Relaxed crystal structures

Sc5Ru3 (P63/mcm), relaxed in PBEsol:
{"group": "P6_3/mcm", "cell": {"a": 7.65, "c": 5.771}, "sites": [["Sc", "4d", "1/3", "2/3", 0], ["Sc", "6g", 0.2575, 0, 0.25], ["Ru", "6g", 0.6016, 0, 0.25]]}

Sc5Rh3 (P63/mcm), relaxed in r2SCAN:
{"group": "P6_3/mcm", "cell": {"a": 7.758, "c": 5.773}, "sites": [["Sc", "4d", "1/3", "2/3", 0], ["Sc", "6g", 0.242, 0, 0.25], ["Rh", "6g", 0.5934, 0, 0.25]]}

Sc5P3 (P63/mcm), relaxed in r2SCAN:
{"group": "P6_3/mcm", "cell": {"a": 7.72, "c": 5.572}, "sites": [["Sc", "4d", "1/3", "2/3", 0], ["Sc", "6g", 0.2516, 0, 0.25], ["P", "6g", 0.616, 0, 0.25]]}

Sc5Te3 (P63/mcm), relaxed in r2SCAN:
{"group": "P6_3/mcm", "cell": {"a": 8.519, "c": 5.79}, "sites": [["Sc", "4d", "1/3", "2/3", 0], ["Sc", "6g", 0.2578, 0, 0.25], ["Te", "6g", 0.6191, 0, 0.25]]}

Sc5Pd3 (P63/mcm), relaxed in r2SCAN:
{"group": "P6_3/mcm", "cell": {"a": 8.03, "c": 5.63}, "sites": [["Sc", "4d", "1/3", "2/3", 0], ["Sc", "6g", 0.2387, 0, 0.25], ["Pd", "6g", 0.5986, 0, 0.25]]}

Sc5Ir3 (P63/mcm), relaxed in r2SCAN:
{"group": "P6_3/mcm", "cell": {"a": 7.875, "c": 5.683}, "sites": [["Sc", "4d", "1/3", "2/3", 0], ["Sc", "6g", 0.2619, 0, 0.25], ["Ir", "6g", 0.6104, 0, 0.25]]}
